Relaxed structures from a DFT study of As on N's site in GaN (P63mc)

They can include metastable forms, forms that only their symmetry keeps from distorting, and reference structures, such as a clean host or a free molecule. Many lattices were held, and may come from another functional. Learned potentials proposed many of the starting structures, and made any amorphous part.

A supercell with the defect (1 As, 78 Ga and 77 N atoms), relaxed in r2SCAN:
156
Lattice="11.1438 -2.7574 5.1846 -1.592 -8.2721 10.3692 6.3679 -5.5148 -10.3692" pbc="T T T"
N 7.957 -6.435 -8.412
Ga 6.354 -7.355 -7.797
N 6.356 -7.352 -5.852
N 4.757 -4.608 -5.852
N 9.571 -7.364 -5.845
N 12.732 -7.344 -5.798
Ga 7.963 -6.466 -5.258
Ga 6.376 -9.175 -5.185
Ga 9.552 -9.191 -5.175
Ga 4.777 -6.434 -5.188
Ga 11.137 -6.429 -5.176
N 7.961 -6.491 -3.328
N 6.317 -3.651 -3.329
N 6.369 -9.193 -3.234
N 9.555 -9.199 -3.227
N 12.735 -9.191 -3.233
N 15.908 -9.199 -3.248
N 4.783 -6.43 -3.231
N 11.132 -6.428 -3.221
N 3.175 -3.675 -3.237
Ga 7.961 -4.596 -2.928
Ga 4.777 -10.105 -2.593
Ga 7.96 -10.11 -2.592
Ga 11.149 -10.116 -2.595
Ga 14.322 -10.114 -2.593
Ga 6.376 -7.353 -2.598
Ga 9.541 -7.358 -2.593
Ga 12.727 -7.353 -2.59
Ga 15.903 -7.364 -2.612
Ga 4.774 -4.587 -2.599
As 7.963 -4.595 -0.665
N 6.359 -12.869 -0.635
N 4.75 -10.14 -0.643
N 7.956 -10.117 -0.638
N 11.172 -10.141 -0.645
N 14.33 -10.11 -0.639
N 3.183 -7.352 -0.638
N 6.323 -7.434 -0.642
N 9.592 -7.439 -0.638
N 12.732 -7.355 -0.636
N 4.679 -4.589 -0.641
N 11.245 -4.589 -0.636
N 3.169 -1.833 -0.635
Ga 4.763 -11.963 0.007
Ga 11.158 -11.967 -0.004
Ga 7.947 -11.946 0
Ga 14.33 -11.947 -0.001
Ga 9.585 -9.255 0
Ga 6.336 -9.247 -0.002
Ga 12.742 -9.193 -0.001
Ga 4.777 -6.431 0.004
Ga 11.138 -6.433 0.004
Ga 14.325 -6.437 -0.005
Ga 3.112 -3.676 0.001
Ga 1.583 -0.915 0.007
Ga 7.958 -6.714 0.104
Ga 6.126 -3.541 0.105
N 9.546 -14.7 1.948
N 11.151 -11.954 1.946
N 3.183 -9.188 1.945
N 6.362 -9.2 1.946
N 4.768 -11.954 1.957
N 7.958 -11.947 1.953
N 14.33 -11.947 1.954
N 9.564 -9.205 1.952
N 12.739 -9.195 1.952
N 7.956 -6.494 2.03
N 1.593 -6.432 1.953
N 4.778 -6.433 1.96
N 11.136 -6.433 1.958
N 3.168 -3.681 1.953
N 6.316 -3.65 2.031
N 9.599 -3.652 2.033
Ga 6.366 -12.867 2.584
Ga 9.557 -12.865 2.578
Ga 12.74 -12.868 2.591
Ga 4.77 -10.109 2.579
Ga 7.961 -10.102 2.578
Ga 11.153 -10.121 2.594
Ga 14.333 -10.107 2.593
Ga 3.181 -7.354 2.591
Ga 6.344 -7.375 2.629
Ga 9.569 -7.376 2.625
Ga 12.731 -7.357 2.586
Ga 1.582 -4.596 2.6
Ga 4.745 -4.605 2.629
Ga 7.955 -4.6 2.553
Ga 11.171 -4.605 2.626
Ga 3.187 -1.842 2.58
Ga 6.359 -1.812 2.628
N 6.371 -12.864 4.54
N 9.571 -12.875 4.522
N 12.735 -12.868 4.543
N 1.635 -10.114 4.542
N 4.786 -10.094 4.522
N 7.966 -10.09 4.522
N 11.144 -10.116 4.546
N 12.695 -7.362 4.538
N 3.188 -7.35 4.545
N 1.595 -4.589 4.549
N 7.95 -4.602 4.524
N 14.314 -15.625 4.568
N 6.356 -7.364 4.571
N 9.547 -7.36 4.567
N 4.768 -4.605 4.571
N 11.144 -4.603 4.569
Ga 4.742 -11.933 5.111
Ga 7.994 -11.928 5.114
Ga 12.728 -14.699 5.197
Ga 11.149 -11.951 5.185
Ga 14.323 -11.947 5.179
Ga 3.205 -9.185 5.187
Ga 6.374 -9.202 5.194
Ga 9.557 -9.195 5.193
Ga 12.733 -9.195 5.184
Ga 1.605 -6.425 5.188
Ga 4.772 -6.44 5.203
Ga 7.95 -6.435 5.18
Ga 11.127 -6.441 5.197
Ga 6.368 -3.679 5.18
Ga 9.536 -3.687 5.17
N 8.012 -11.922 7.043
N 12.725 -14.702 7.143
N 11.152 -11.947 7.136
N 3.186 -9.187 7.138
N 6.373 -9.208 7.148
N 9.559 -9.19 7.142
N 1.593 -6.432 7.139
N 4.779 -6.443 7.149
N 7.955 -6.437 7.137
N 11.14 -6.438 7.141
Ga 9.554 -12.858 7.776
Ga 12.741 -12.866 7.776
Ga 1.601 -10.112 7.779
Ga 4.772 -10.119 7.775
Ga 7.972 -10.12 7.779
Ga 11.148 -10.11 7.778
Ga 0.004 -7.35 7.78
Ga 3.182 -7.35 7.779
Ga 6.371 -7.365 7.781
Ga 9.548 -7.35 7.775
N 11.163 -10.101 9.734
N 4.726 -10.036 9.731
N 8.019 -10.037 9.735
N 6.379 -7.366 9.733
N 3.171 -7.323 9.729
N 9.567 -7.319 9.727
Ga 11.218 -11.94 10.376
Ga 6.374 -9.205 10.376
Ga 3.146 -9.142 10.368
Ga 9.595 -9.136 10.375
Ga 8.205 -11.814 10.476
N 11.157 -11.946 12.329
N 6.368 -9.198 12.331
N 9.559 -9.184 12.327
Ga 7.967 -10.086 12.996
